Relaxed structures from a DFT study of these cases:
- tetrakis(tert-butoxo)hafnium adsorbed on a full inhibitor layer of butanal (bound by butanal → C4H7O* + ½ H2; 4.0 per nm²) on bare W(110)
- the reaction Hf(OtBu)4 → C16H35HfO4* + H* (by C-H scission; Hf(OtBu)4 = tetrakis(tert-butoxo)hafnium) at a full inhibitor layer of butanal (bound by butanal → C4H7O* + ½ H2; 4.0 per nm²) on bare W(110)
- the reaction [C4H7O]* + Hf(OtBu)4 → OtBu* + [C4H7O]Hf(OtBu)3* (Hf(OtBu)4 = tetrakis(tert-butoxo)hafnium) at a full inhibitor layer of butanal (bound by butanal → C4H7O* + ½ H2; 4.0 per nm²) on bare W(110)
- the reaction Hf(OtBu)4 → Hf(OtBu)3* + OtBu* (Hf(OtBu)4 = tetrakis(tert-butoxo)hafnium) at a full inhibitor layer of butanal (bound by butanal → C4H7O* + ½ H2; 4.0 per nm²) on bare W(110)
- tetrakis(tert-butoxo)hafnium adsorbed on a full inhibitor layer of butanal (bound by butanal → C4H7O* + ½ H2; 4.0 per nm²), less one molecule per cell, on bare W(110)
- the reaction Hf(OtBu)4 → C16H35HfO4* + H* (by C-H scission; Hf(OtBu)4 = tetrakis(tert-butoxo)hafnium) at a full inhibitor layer of butanal (bound by butanal → C4H7O* + ½ H2; 4.0 per nm²), less one molecule per cell, on bare W(110)
- the reaction Hf(OtBu)4 → Hf(OtBu)3* + OtBu* (Hf(OtBu)4 = tetrakis(tert-butoxo)hafnium) at a full inhibitor layer of butanal (bound by butanal → C4H7O* + ½ H2; 4.0 per nm²), less one molecule per cell, on bare W(110)
- the reaction [C4H7O]* + Hf(OtBu)4 → OtBu* + [C4H7O]Hf(OtBu)3* (Hf(OtBu)4 = tetrakis(tert-butoxo)hafnium) at a full inhibitor layer of butanal (bound by butanal → C4H7O* + ½ H2; 4.0 per nm²), less one molecule per cell, on bare W(110)

They can include metastable forms and reference structures, such as a clean host or a free molecule. Learned potentials proposed many of the starting structures, and made any amorphous part.

A slab (C24H42O6W84), relaxed in r2SCAN+rVV10 with the first 42 atoms held:
156
Lattice="12.9382 0 0 -5.9863 11.47 0 0 0 25" pbc="T T F"
W 3.862 0.273 6
W 11.586 0.819 6
W 6.373 1.365 6
W 1.159 1.912 6
W 8.883 2.458 6
W 3.669 3.004 6
W -1.545 3.55 6
W 6.179 4.096 6
W 0.965 4.643 6
W 8.69 5.189 6
W 3.476 5.735 6
W -1.738 6.281 6
W 5.986 6.827 6
W 0.772 7.374 6
W 8.497 7.92 6
W 3.283 8.466 6
W -1.931 9.012 6
W 5.793 9.558 6
W 0.579 10.104 6
W -4.635 10.651 6
W 3.09 11.197 6
W 0 0 8.235
W 7.724 0.546 8.235
W 2.51 1.092 8.235
W 10.235 1.639 8.235
W 5.021 2.185 8.235
W -0.193 2.731 8.235
W 7.531 3.277 8.235
W 2.317 3.823 8.235
W 10.042 4.37 8.235
W 4.828 4.916 8.235
W -0.386 5.462 8.235
W 7.338 6.008 8.235
W 2.124 6.554 8.235
W -3.09 7.101 8.235
W 4.635 7.647 8.235
W -0.579 8.193 8.235
W 7.145 8.739 8.235
W 1.931 9.285 8.235
W -3.283 9.832 8.235
W 4.441 10.378 8.235
W -0.772 10.924 8.235
W 6.372 1.358 10.409
W -1.548 3.558 10.449
W 8.687 5.182 10.412
W 0.77 7.381 10.45
W -1.932 9.004 10.41
W 3.088 11.204 10.449
W 3.862 0.263 10.486
W 11.584 0.825 10.468
W 1.168 1.897 10.484
W 8.874 2.466 10.475
W 3.655 3.002 10.509
W 6.181 4.089 10.493
W 0.964 4.65 10.467
W 3.486 5.721 10.488
W -1.747 6.288 10.474
W 5.971 6.824 10.513
W 8.496 7.908 10.491
W 3.281 8.472 10.47
W 5.802 9.543 10.486
W 0.571 10.112 10.473
W -4.648 10.647 10.508
W 10.236 1.634 12.554
W 4.997 2.151 12.632
W 7.537 3.263 12.572
W 2.275 3.824 12.648
W -0.382 5.457 12.554
W -3.086 7.081 12.568
W 1.929 9.282 12.555
W -3.309 9.8 12.637
W -0.769 10.906 12.563
W 6.906 11.465 12.646
W -0.198 2.765 12.745
W 7.318 5.973 12.653
W 4.595 7.644 12.652
W 7.697 0.541 12.763
W 2.497 1.066 12.83
W 10.017 4.36 12.768
W 4.815 4.897 12.844
W 2.113 6.591 12.755
W -0.607 8.187 12.765
W 7.133 8.719 12.829
W 4.429 10.413 12.755
O 1.166 0.433 14.38
C 9.445 0.432 14.44
C -1.147 4.235 14.434
O 3.49 4.23 14.385
C 1.14 8.078 14.442
O 5.822 8.067 14.384
C 4.02 1.85 14.631
C 4.445 3.248 14.622
C 6.775 7.085 14.64
C -4.27 9.531 14.642
C -3.857 10.933 14.622
O 8.085 0.585 14.695
H 9.989 1.405 14.654
O 10.433 4.368 14.69
H -0.615 5.215 14.651
C 6.336 5.692 14.674
O -0.218 8.226 14.697
H 1.681 9.053 14.654
H 5.225 5.746 14.81
H 2.929 1.858 14.859
C -0.414 3.061 14.934
C 1.87 6.899 14.941
H 7.579 9.522 14.876
C 4.182 10.719 14.94
H -1.123 2.333 15.337
H 7.301 3.825 15.265
H 1.158 6.176 15.35
H -3.457 7.639 15.338
H 3.467 10 15.348
H -1.172 11.406 15.308
H 5.134 3.53 15.406
H 7.474 7.397 15.405
H -3.169 11.23 15.406
H 12.005 0.211 15.531
H 5.879 1.29 15.536
H 1.409 4.04 15.538
H 3.704 7.867 15.533
H -2.4 8.998 15.54
C 4.828 0.995 15.61
C -3.448 8.699 15.626
C 6.989 4.774 15.73
H 8.965 5.679 15.839
C 0.698 3.311 15.935
C 2.986 7.148 15.939
C 5.301 10.962 15.936
H 1.255 2.379 16.074
H 3.536 6.211 16.083
H 5.849 10.024 16.074
H 6.229 4.509 16.475
C 8.17 5.345 16.502
C 4.355 1.14 17.056
H 8.596 4.565 17.135
H 7.862 6.168 17.148
C -3.914 8.865 17.072
H 3.311 0.837 17.174
H 10.234 0.934 17.175
H -0.379 4.736 17.175
H 1.924 8.593 17.167
H 7.976 8.578 17.194
C 0.164 3.793 17.284
C 2.459 7.646 17.284
C 4.781 11.456 17.285
H 4.427 2.181 17.382
H -3.827 9.908 17.386
H 4.963 0.534 17.73
H -0.528 3.063 17.713
H 1.762 6.927 17.721
H 4.085 10.737 17.723
H -3.314 8.257 17.751
H 11.585 0.141 17.994
H 0.975 3.953 17.999
H 3.273 7.807 17.997

A slab (C36H71HfO9W84), relaxed in r2SCAN+rVV10 with the first 42 atoms held:
201
Lattice="12.9382 0 0 -5.9863 11.47 0 0 0 32.5" pbc="T T F"
W 3.862 0.273 6
W 11.586 0.819 6
W 6.373 1.365 6
W 1.159 1.912 6
W 8.883 2.458 6
W 3.669 3.004 6
W -1.545 3.55 6
W 6.179 4.096 6
W 0.965 4.643 6
W 8.69 5.189 6
W 3.476 5.735 6
W -1.738 6.281 6
W 5.986 6.827 6
W 0.772 7.374 6
W 8.497 7.92 6
W 3.283 8.466 6
W -1.931 9.012 6
W 5.793 9.558 6
W 0.579 10.104 6
W -4.635 10.651 6
W 3.09 11.197 6
W 0 0 8.235
W 7.724 0.546 8.235
W 2.51 1.092 8.235
W 10.235 1.639 8.235
W 5.021 2.185 8.235
W -0.193 2.731 8.235
W 7.531 3.277 8.235
W 2.317 3.823 8.235
W 10.042 4.37 8.235
W 4.828 4.916 8.235
W -0.386 5.462 8.235
W 7.338 6.008 8.235
W 2.124 6.554 8.235
W -3.09 7.101 8.235
W 4.635 7.647 8.235
W -0.579 8.193 8.235
W 7.145 8.739 8.235
W 1.931 9.285 8.235
W -3.283 9.832 8.235
W 4.441 10.378 8.235
W -0.772 10.924 8.235
W 6.375 1.352 10.412
W 8.698 5.179 10.414
W -1.954 9.014 10.442
W 3.865 0.27 10.482
W 11.606 0.825 10.482
W 1.17 1.904 10.475
W 8.878 2.464 10.476
W 3.658 3.015 10.501
W -1.542 3.556 10.454
W 6.183 4.082 10.493
W 0.958 4.648 10.475
W 3.482 5.72 10.486
W -1.751 6.292 10.485
W 5.967 6.815 10.492
W 0.758 7.382 10.456
W 8.496 7.901 10.48
W 3.272 8.464 10.469
W 5.802 9.544 10.479
W 0.566 10.111 10.481
W -4.647 10.648 10.49
W 3.082 11.207 10.45
W 10.256 1.642 12.555
W 5.039 2.15 12.638
W 7.544 3.253 12.587
W -0.385 5.453 12.564
W 7.32 5.956 12.619
W -3.09 7.128 12.61
W 4.59 7.642 12.647
W 1.939 9.278 12.57
W -3.302 9.817 12.613
W -0.782 10.909 12.592
W 0.005 0.001 12.671
W 2.523 1.069 12.693
W 2.292 3.837 12.654
W 7.109 8.722 12.713
W 4.406 10.4 12.693
W 7.71 0.524 12.786
W -0.177 2.72 12.794
W 10.021 4.363 12.768
W 4.816 4.908 12.807
W 2.112 6.588 12.767
W -0.618 8.187 12.799
O 5.9 8.116 14.335
C 9.593 0.414 14.442
O 3.537 4.122 14.372
C -1.153 4.259 14.444
C 1.195 8.082 14.46
H 10.077 1.435 14.618
C 3.891 1.696 14.57
C 6.329 5.724 14.615
C 6.82 7.103 14.591
O 8.236 0.473 14.703
H 2.748 1.667 14.654
C 4.37 3.054 14.678
O 10.423 4.388 14.69
H -0.621 5.243 14.655
O -0.166 8.221 14.705
H 1.74 9.052 14.689
H 5.22 5.779 14.779
H 12.337 0.298 14.895
C 4.428 10.758 14.894
C -0.433 3.088 14.968
C 1.901 6.889 14.955
H -1.565 11.168 15.2
H 7.555 7.395 15.338
H -2.567 7.685 15.255
H -1.15 2.393 15.41
H 6.929 3.784 15.367
H 1.177 6.181 15.366
H 5.057 3.289 15.484
H 1.444 4.022 15.48
H 3.754 7.827 15.535
H 3.852 10.018 15.452
H 6.366 10.088 15.468
C 5.792 11.014 15.506
C 4.523 0.732 15.569
H 5.597 0.939 15.627
C 7.001 4.841 15.657
H 8.074 5.048 15.666
C 0.713 3.344 15.93
C 3.034 7.107 15.94
H 1.243 2.4 16.096
H 3.576 6.163 16.058
H 9.312 6.492 16.062
C -2.723 7.09 16.167
H -1.882 6.404 16.27
H -3.754 9.635 16.313
C 11.765 0.055 16.947
H 2.826 0.583 16.917
H -1.197 9.302 16.855
C 3.886 0.848 16.953
H 11.227 0.999 17.039
H 7.907 2.616 17.035
H 9.665 2.731 16.955
C 6.402 5.079 17.04
H 5.336 4.831 17.062
H -0.256 4.876 17.14
H 8.033 8.542 17.111
H 1.998 8.531 17.217
C -3.932 9.031 17.209
H 12.783 0.201 17.319
H 3.964 1.873 17.326
C 0.244 3.911 17.269
H 6.491 6.136 17.312
C 2.537 7.583 17.305
H 8.88 1.198 17.411
C -2.832 7.988 17.391
C 8.833 2.285 17.506
H 5.284 10.795 17.595
H 4.374 0.186 17.669
H -0.471 3.238 17.748
H 1.85 6.854 17.746
C -1.494 8.657 17.684
H 6.913 4.501 17.809
H -0.718 7.899 17.807
H 1.083 4.059 17.954
H 3.366 7.728 18.002
H -3.976 9.694 18.076
O -3.173 7.167 18.491
H -1.562 9.247 18.601
H 5.957 8.004 18.695
C 8.878 2.714 18.97
O 8.965 4.128 19.021
H 11.016 2.475 19.179
H 6.727 2.725 19.224
H 4.972 5.811 19.427
H 10.087 1.044 19.658
H 7.496 1.191 19.664
C 10.103 2.136 19.672
C 7.605 2.278 19.693
C 5.995 8.335 19.736
Hf 9.09 5.904 19.767
H 6.844 9.011 19.851
H -0.411 5.133 20.022
H -0.529 6.902 20.027
H 5.078 8.888 19.955
O 7.353 6.473 20.36
C 4.996 6.15 20.464
C -0.326 6.026 20.646
H 10.129 2.472 20.711
H 7.636 2.595 20.738
H 4.036 6.616 20.699
C 6.145 7.134 20.669
H 0.701 6.091 21.015
H 5.129 5.28 21.109
O -2.633 5.85 21.261
C -1.325 5.956 21.799
H -1.12 3.821 22.04
H -1.477 8.097 22.024
C 6.21 7.592 22.123
H 7.051 8.274 22.263
H 5.292 8.107 22.414
C -1.263 7.224 22.644
C -1.068 4.721 22.656
H 6.351 6.732 22.779
H -0.08 4.766 23.119
H -0.275 7.349 23.091
H -1.82 4.646 23.443
H -2.005 7.177 23.443

A slab (C36H71HfO9W84), relaxed in r2SCAN+rVV10 with the first 42 atoms held:
201
Lattice="12.9382 0 0 -5.9863 11.47 0 0 0 32.5" pbc="T T F"
W 3.862 0.273 6
W 11.586 0.819 6
W 6.373 1.365 6
W 1.159 1.912 6
W 8.883 2.458 6
W 3.669 3.004 6
W -1.545 3.55 6
W 6.179 4.096 6
W 0.965 4.643 6
W 8.69 5.189 6
W 3.476 5.735 6
W -1.738 6.281 6
W 5.986 6.827 6
W 0.772 7.374 6
W 8.497 7.92 6
W 3.283 8.466 6
W -1.931 9.012 6
W 5.793 9.558 6
W 0.579 10.104 6
W -4.635 10.651 6
W 3.09 11.197 6
W 0 0 8.235
W 7.724 0.546 8.235
W 2.51 1.092 8.235
W 10.235 1.639 8.235
W 5.021 2.185 8.235
W -0.193 2.731 8.235
W 7.531 3.277 8.235
W 2.317 3.823 8.235
W 10.042 4.37 8.235
W 4.828 4.916 8.235
W -0.386 5.462 8.235
W 7.338 6.008 8.235
W 2.124 6.554 8.235
W -3.09 7.101 8.235
W 4.635 7.647 8.235
W -0.579 8.193 8.235
W 7.145 8.739 8.235
W 1.931 9.285 8.235
W -3.283 9.832 8.235
W 4.441 10.378 8.235
W -0.772 10.924 8.235
W 6.375 1.352 10.412
W 8.697 5.178 10.415
W -1.954 9.014 10.443
W 3.865 0.269 10.483
W 11.605 0.825 10.482
W 1.17 1.903 10.475
W 8.878 2.464 10.477
W 3.658 3.015 10.501
W -1.543 3.556 10.454
W 6.182 4.082 10.494
W 0.958 4.648 10.475
W 3.482 5.72 10.486
W -1.752 6.291 10.486
W 5.968 6.815 10.491
W 0.758 7.382 10.456
W 8.496 7.901 10.481
W 3.272 8.463 10.469
W 5.802 9.544 10.479
W 0.566 10.111 10.481
W -4.647 10.647 10.49
W 3.082 11.207 10.45
W 10.257 1.643 12.556
W 5.041 2.147 12.639
W 7.544 3.253 12.588
W -0.383 5.454 12.565
W 7.321 5.956 12.62
W -3.089 7.127 12.61
W 4.593 7.64 12.647
W 1.94 9.279 12.569
W -3.303 9.814 12.614
W -0.781 10.909 12.592
W 0.005 0.001 12.674
W 2.521 1.065 12.692
W 2.294 3.836 12.655
W 7.11 8.722 12.714
W 4.408 10.4 12.693
W 7.711 0.524 12.786
W -0.177 2.72 12.793
W 10.019 4.363 12.768
W 4.816 4.911 12.802
W 2.112 6.587 12.769
W -0.619 8.187 12.798
O 5.906 8.111 14.338
C 9.596 0.414 14.44
O 3.549 4.106 14.369
C -1.148 4.26 14.445
C 1.194 8.088 14.455
H 10.081 1.436 14.615
C 3.883 1.678 14.571
C 6.329 5.717 14.614
C 6.822 7.094 14.596
O 8.24 0.472 14.703
H 2.739 1.654 14.651
C 4.372 3.031 14.681
O 10.428 4.385 14.689
H -0.617 5.246 14.654
O -0.165 8.229 14.705
H 1.742 9.058 14.679
H 5.218 5.773 14.772
H 12.344 0.296 14.888
C 4.432 10.76 14.894
C -0.427 3.09 14.968
C 1.904 6.898 14.955
H -1.587 11.144 15.2
H 7.558 7.383 15.343
H -2.483 7.617 15.3
H -1.14 2.396 15.415
H 6.934 3.771 15.35
H 1.183 6.194 15.377
H 5.061 3.26 15.487
H 1.45 4.032 15.468
H 3.759 7.842 15.515
H 3.857 10.02 15.454
H 6.369 10.087 15.471
C 5.797 11.015 15.504
C 4.509 0.707 15.569
H 5.585 0.907 15.625
C 6.991 4.825 15.656
H 8.062 5.042 15.689
C 0.727 3.347 15.921
C 3.036 7.136 15.937
H 1.265 2.405 16.076
H 3.575 6.194 16.082
H 9.33 6.477 16.091
C -2.69 7.048 16.216
H -3.678 9.614 16.289
H -1.876 6.337 16.361
C 11.773 0.067 16.941
H 2.811 0.58 16.918
H -1.127 9.226 16.89
C 3.875 0.829 16.953
H 11.254 1.022 17.025
H 9.659 2.742 16.968
H 5.292 4.803 17.019
C 6.361 5.039 17.029
H 7.904 2.572 17.062
H 8.072 8.554 17.077
H -0.243 4.861 17.15
H 1.994 8.599 17.163
C -3.888 9.03 17.191
H 12.792 0.195 17.317
H 3.969 1.851 17.33
C 0.27 3.902 17.268
H 6.455 6.087 17.329
C 2.534 7.656 17.284
H 8.924 1.187 17.438
C -2.811 7.972 17.419
C 8.844 2.273 17.528
H 5.273 10.823 17.592
H 4.354 0.157 17.666
H 1.848 6.941 17.748
C -1.469 8.623 17.733
H -0.429 3.217 17.753
H 6.844 4.437 17.798
H 1.117 4.055 17.942
H -0.717 7.854 17.92
H 3.361 7.827 17.978
H -3.943 9.708 18.045
O -3.191 7.181 18.53
H 5.853 8.11 18.556
H -1.555 9.253 18.621
C 8.885 2.71 18.99
O 8.902 4.126 19.035
H 11.032 2.576 19.175
H 6.738 2.611 19.256
H 4.769 5.956 19.303
C 5.916 8.431 19.599
H 7.59 1.124 19.707
H 10.181 1.104 19.675
C 7.641 2.215 19.726
C 10.144 2.196 19.682
H 6.794 9.071 19.707
Hf 8.977 5.918 19.751
H 5.026 9.02 19.833
O 7.197 6.503 20.177
C 4.831 6.291 20.339
C 6.03 7.219 20.521
H -0.862 7.426 20.53
H 3.899 6.801 20.594
H 10.167 2.542 20.718
H 7.662 2.544 20.767
H -0.292 5.765 20.763
H 4.936 5.415 20.981
O -2.875 5.916 21.336
C -0.609 6.674 21.28
H 0.229 7.044 21.876
C 6.153 7.663 21.976
H 7.032 8.3 22.098
H -2.545 8.416 22.12
C -1.821 6.382 22.16
H 5.271 8.222 22.294
H 6.267 6.792 22.622
H -1.195 4.38 22.66
C -2.295 7.653 22.861
C -1.503 5.291 23.176
H -3.186 7.442 23.455
H -1.522 8.051 23.52
H -2.388 5.067 23.774
H -0.699 5.601 23.846

A slab (C36H71HfO9W84), relaxed in r2SCAN+rVV10 with the first 42 atoms held:
201
Lattice="12.9382 0 0 -5.9863 11.47 0 0 0 32.5" pbc="T T F"
W 3.862 0.273 6
W 11.586 0.819 6
W 6.373 1.365 6
W 1.159 1.912 6
W 8.883 2.458 6
W 3.669 3.004 6
W -1.545 3.55 6
W 6.179 4.096 6
W 0.965 4.643 6
W 8.69 5.189 6
W 3.476 5.735 6
W -1.738 6.281 6
W 5.986 6.827 6
W 0.772 7.374 6
W 8.497 7.92 6
W 3.283 8.466 6
W -1.931 9.012 6
W 5.793 9.558 6
W 0.579 10.104 6
W -4.635 10.651 6
W 3.09 11.197 6
W 0 0 8.235
W 7.724 0.546 8.235
W 2.51 1.092 8.235
W 10.235 1.639 8.235
W 5.021 2.185 8.235
W -0.193 2.731 8.235
W 7.531 3.277 8.235
W 2.317 3.823 8.235
W 10.042 4.37 8.235
W 4.828 4.916 8.235
W -0.386 5.462 8.235
W 7.338 6.008 8.235
W 2.124 6.554 8.235
W -3.09 7.101 8.235
W 4.635 7.647 8.235
W -0.579 8.193 8.235
W 7.145 8.739 8.235
W 1.931 9.285 8.235
W -3.283 9.832 8.235
W 4.441 10.378 8.235
W -0.772 10.924 8.235
W 6.374 1.353 10.408
W 8.694 5.181 10.413
W 0.766 7.383 10.449
W -1.94 9.011 10.446
W 3.859 0.255 10.482
W 11.603 0.819 10.482
W 1.17 1.908 10.455
W 8.878 2.463 10.476
W 3.66 3.016 10.491
W -1.545 3.553 10.451
W 6.184 4.085 10.485
W 0.955 4.65 10.466
W 3.485 5.725 10.48
W -1.749 6.287 10.484
W 5.975 6.825 10.503
W 8.502 7.919 10.509
W 3.278 8.474 10.466
W 5.802 9.537 10.483
W 0.569 10.11 10.478
W -4.645 10.642 10.505
W 3.087 11.204 10.453
W 12.927 0.014 12.608
W 10.238 1.633 12.559
W 5.014 2.157 12.629
W 7.535 3.255 12.572
W 2.27 3.838 12.627
W -0.387 5.435 12.566
W 7.31 5.967 12.621
W -3.096 7.076 12.591
W 1.942 9.286 12.567
W -0.788 10.914 12.576
W 2.521 1.097 12.675
W 2.115 6.597 12.744
W 4.601 7.645 12.651
W 4.413 10.405 12.74
W 7.698 0.536 12.768
W -0.188 2.719 12.792
W 10.026 4.359 12.766
W 4.803 4.888 12.81
W -0.57 8.161 12.786
W 7.108 8.718 12.829
W -3.346 9.847 12.767
H -2.281 8.489 13.613
C 9.476 0.444 14.438
O 3.468 4.208 14.358
O 5.802 8.009 14.399
C 3.882 1.79 14.542
C -1.175 4.242 14.463
C 1.197 8.05 14.486
H 9.996 1.439 14.633
H 2.742 1.756 14.636
C 4.34 3.164 14.629
C 6.317 5.618 14.615
C 6.747 7.014 14.618
O 8.119 0.562 14.697
O 10.403 4.387 14.702
H -0.629 5.212 14.683
O -0.151 8.18 14.72
H 1.742 9.02 14.699
H 5.222 5.618 14.833
C -4.228 9.598 14.827
C 1.913 6.852 14.941
H 9.297 6.926 14.884
H 7.601 9.439 14.867
C 4.252 10.759 14.931
C -0.483 3.043 14.966
H -4.213 10.654 15.138
H 12.163 0.223 15.227
H 7.041 3.67 15.254
H 1.194 6.12 15.318
H -1.568 11.309 15.329
H -1.221 2.36 15.389
H 5.018 3.402 15.445
H 7.456 7.288 15.385
H 3.588 10.043 15.425
H 1.434 3.881 15.513
H 8.167 4.976 15.494
C 4.524 0.898 15.595
H 5.597 1.112 15.63
C 7.107 4.723 15.573
H -2.072 7.411 15.582
H 3.689 7.859 15.627
C -3.146 7.389 15.757
C 5.479 11.035 15.776
C 0.664 3.233 15.942
C 3.029 7.046 15.947
H 6.005 10.091 15.924
H 3.643 6.141 15.98
H 1.143 2.259 16.098
C -3.642 8.813 16.052
H -3.335 6.71 16.592
O -2.533 9.543 16.562
H 7.3 8.333 16.904
H 2.855 0.769 16.973
H 10.594 1.122 17.028
C 3.876 1.154 16.952
C 6.663 4.856 17.03
H 7.774 0.225 17.126
C 11.147 0.185 17.136
H -0.217 4.804 17.148
H 3.834 2.226 17.174
H 5.611 4.588 17.161
C 8.237 8.826 17.172
C 0.208 3.805 17.282
C 2.471 7.329 17.34
H 1.806 8.197 17.329
H 6.782 5.887 17.376
H -4.932 9.864 17.422
H 12.061 0.399 17.7
H 6.633 1.424 17.745
H -0.561 3.178 17.742
H 7.261 4.212 17.678
H 1.887 6.478 17.7
H 4.544 10.979 17.734
H 4.44 0.688 17.762
C 7.432 0.734 18.028
H 1.042 3.888 17.985
H 3.269 7.519 18.065
H -4.315 8.326 18.069
H -2.206 5.305 18.283
H 8.26 1.322 18.433
Hf -1.809 9.593 18.394
O -0.038 10.374 18.449
H 2.57 9.826 18.665
H 1.277 0.927 18.767
O -1.761 7.786 19.035
H 9.271 5.94 19.058
C 0.949 11.195 19.059
C -2.65 5.584 19.239
H 0.08 5.922 19.234
C 2.098 10.305 19.521
H 2.626 1.704 19.608
H 7.319 10.194 19.594
O -2.974 10.556 19.571
C 1.73 1.095 19.746
H 5.454 1.04 19.931
H 10.234 4.693 19.869
C -1.823 6.677 19.912
H 2.852 10.892 20.051
C -0.399 6.198 20.173
H 1.726 9.525 20.189
C 6.309 0.44 20.254
H 1.021 1.653 20.361
C -3.899 11.234 20.402
H 0.185 6.997 20.636
C -5.146 10.37 20.562
H 7.032 1.101 20.737
H -0.392 5.33 20.837
H -3.495 7.49 21.008
H -4.883 9.406 21
H -0.029 11.184 20.99
C -2.487 7.124 21.211
H 7.066 10.859 21.215
H 3.64 0.613 21.645
H -1.912 7.932 21.669
C -3.239 11.466 21.759
H -2.554 6.298 21.921
H -2.947 10.51 22.199
H 2.061 0.499 22.443

A slab (C36H71HfO9W84), relaxed in r2SCAN+rVV10 with the first 42 atoms held:
201
Lattice="12.9382 0 0 -5.9863 11.47 0 0 0 32.5" pbc="T T F"
W 3.862 0.273 6
W 11.586 0.819 6
W 6.373 1.365 6
W 1.159 1.912 6
W 8.883 2.458 6
W 3.669 3.004 6
W -1.545 3.55 6
W 6.179 4.096 6
W 0.965 4.643 6
W 8.69 5.189 6
W 3.476 5.735 6
W -1.738 6.281 6
W 5.986 6.827 6
W 0.772 7.374 6
W 8.497 7.92 6
W 3.283 8.466 6
W -1.931 9.012 6
W 5.793 9.558 6
W 0.579 10.104 6
W -4.635 10.651 6
W 3.09 11.197 6
W 0 0 8.235
W 7.724 0.546 8.235
W 2.51 1.092 8.235
W 10.235 1.639 8.235
W 5.021 2.185 8.235
W -0.193 2.731 8.235
W 7.531 3.277 8.235
W 2.317 3.823 8.235
W 10.042 4.37 8.235
W 4.828 4.916 8.235
W -0.386 5.462 8.235
W 7.338 6.008 8.235
W 2.124 6.554 8.235
W -3.09 7.101 8.235
W 4.635 7.647 8.235
W -0.579 8.193 8.235
W 7.145 8.739 8.235
W 1.931 9.285 8.235
W -3.283 9.832 8.235
W 4.441 10.378 8.235
W -0.772 10.924 8.235
W 6.375 1.352 10.407
W -1.548 3.552 10.449
W 8.696 5.185 10.416
W -1.941 9.009 10.445
W 3.86 0.256 10.478
W 11.6 0.817 10.482
W 1.166 1.905 10.451
W 8.877 2.463 10.475
W 3.661 3.015 10.486
W 6.184 4.083 10.483
W 0.954 4.649 10.466
W 3.484 5.723 10.479
W -1.747 6.285 10.485
W 5.973 6.824 10.506
W 0.761 7.38 10.451
W 8.503 7.921 10.515
W 3.275 8.47 10.468
W 5.798 9.533 10.483
W 0.569 10.113 10.476
W -4.651 10.639 10.5
W 3.084 11.202 10.452
W 12.927 0.007 12.607
W 10.237 1.63 12.559
W 5.007 2.148 12.626
W 7.532 3.255 12.573
W 2.267 3.831 12.624
W -0.393 5.431 12.566
W 7.306 5.951 12.617
W -3.079 7.07 12.61
W 1.942 9.279 12.574
W -0.8 10.909 12.588
W 2.506 1.108 12.664
W 2.119 6.587 12.736
W 4.6 7.642 12.655
W 4.406 10.399 12.736
W 7.683 0.523 12.763
W -0.191 2.713 12.786
W 10.023 4.344 12.769
W 4.802 4.88 12.813
W -0.578 8.15 12.774
W 7.125 8.719 12.828
W -3.332 9.822 12.759
H -1.718 9.76 13.765
C 9.487 0.441 14.432
O 3.46 4.214 14.355
O 5.81 7.994 14.392
C 3.88 1.792 14.544
C -1.172 4.237 14.465
C 1.203 8.007 14.481
H 10.005 1.439 14.628
H 2.739 1.756 14.63
C 4.335 3.17 14.62
C 6.318 5.601 14.614
C 6.752 6.995 14.609
O 8.13 0.557 14.69
O 10.403 4.375 14.704
H -0.629 5.203 14.699
O -0.149 8.098 14.712
H 1.723 8.984 14.718
H 5.222 5.609 14.829
H 9.248 6.893 14.8
C -4.218 9.555 14.803
C 1.946 6.82 14.928
H 7.612 9.392 14.862
C 4.262 10.758 14.93
C -0.486 3.029 14.959
H -4.2 10.61 15.122
H 12.184 0.214 15.18
H 7.042 3.653 15.256
H 1.243 6.063 15.288
H -2.048 7.452 15.296
H 11.709 2.351 15.381
H 5.013 3.409 15.435
H 7.463 7.267 15.374
H 3.602 10.048 15.436
H -1.561 11.33 15.376
H 1.447 3.832 15.504
H 8.161 4.963 15.508
C 4.509 0.922 15.623
C 7.101 4.706 15.577
C -3.088 7.366 15.603
H 5.58 1.149 15.673
H 3.665 7.886 15.662
C 5.509 11.031 15.747
C 0.667 3.195 15.931
H 3.707 6.157 15.95
C 3.046 7.029 15.946
H 6.034 10.085 15.888
C -3.603 8.755 15.994
H 1.129 2.212 16.076
H -3.123 6.652 16.431
O -2.494 9.483 16.503
H 7.362 8.235 16.891
H 2.819 0.791 16.974
H 10.652 1.122 17.015
C 3.836 1.189 16.965
C 6.643 4.834 17.03
C 11.216 0.191 17.112
H 7.729 0.385 17.07
C 8.309 8.714 17.143
H 3.776 2.262 17.176
H 5.591 4.561 17.153
H -0.167 4.775 17.157
C 0.231 3.764 17.278
C 2.471 7.219 17.348
H 6.754 5.865 17.379
H 1.745 8.037 17.37
H -4.851 9.741 17.439
H 12.146 0.415 17.643
H -0.553 3.152 17.735
H 7.238 4.191 17.683
H 1.95 6.314 17.67
H 4.639 10.984 17.734
H 4.389 0.735 17.791
H 6.587 1.504 17.828
C 7.409 0.811 18.022
H 1.07 3.817 17.978
H -4.214 8.182 18.008
H 3.252 7.437 18.082
H -2.123 5.306 18.214
Hf -1.765 9.564 18.331
O -0.017 10.396 18.348
H 8.24 1.381 18.448
H 2.598 9.875 18.403
H 1.366 0.995 18.858
H 9.352 5.935 18.991
O -1.664 7.77 19
C 0.984 11.181 18.983
C -2.571 5.573 19.172
H 0.169 5.911 19.198
C 2.162 10.274 19.318
H 7.325 10.253 19.51
O -2.948 10.504 19.509
H 2.747 1.653 19.747
C 1.83 1.069 19.844
H 10.307 4.673 19.788
C -1.742 6.653 19.865
H 1.831 9.434 19.934
H 2.934 10.825 19.86
H 5.514 0.929 20.016
C -0.324 6.164 20.136
C 6.383 0.313 20.257
C -3.847 11.148 20.392
H 1.146 1.603 20.506
C -5.127 10.321 20.484
H 0.254 6.949 20.628
H 7.118 0.938 20.768
H -0.329 5.28 20.777
H 8.04 9.311 20.829
H 0.079 10.992 20.941
H -3.418 7.47 20.954
C -2.416 7.09 21.162
H 7.11 10.775 21.187
H -1.837 7.885 21.637
H 3.723 0.361 21.695
C -3.182 11.248 21.762
H -2.499 6.255 21.86
H -2.934 10.25 22.13
H 2.139 0.257 22.482
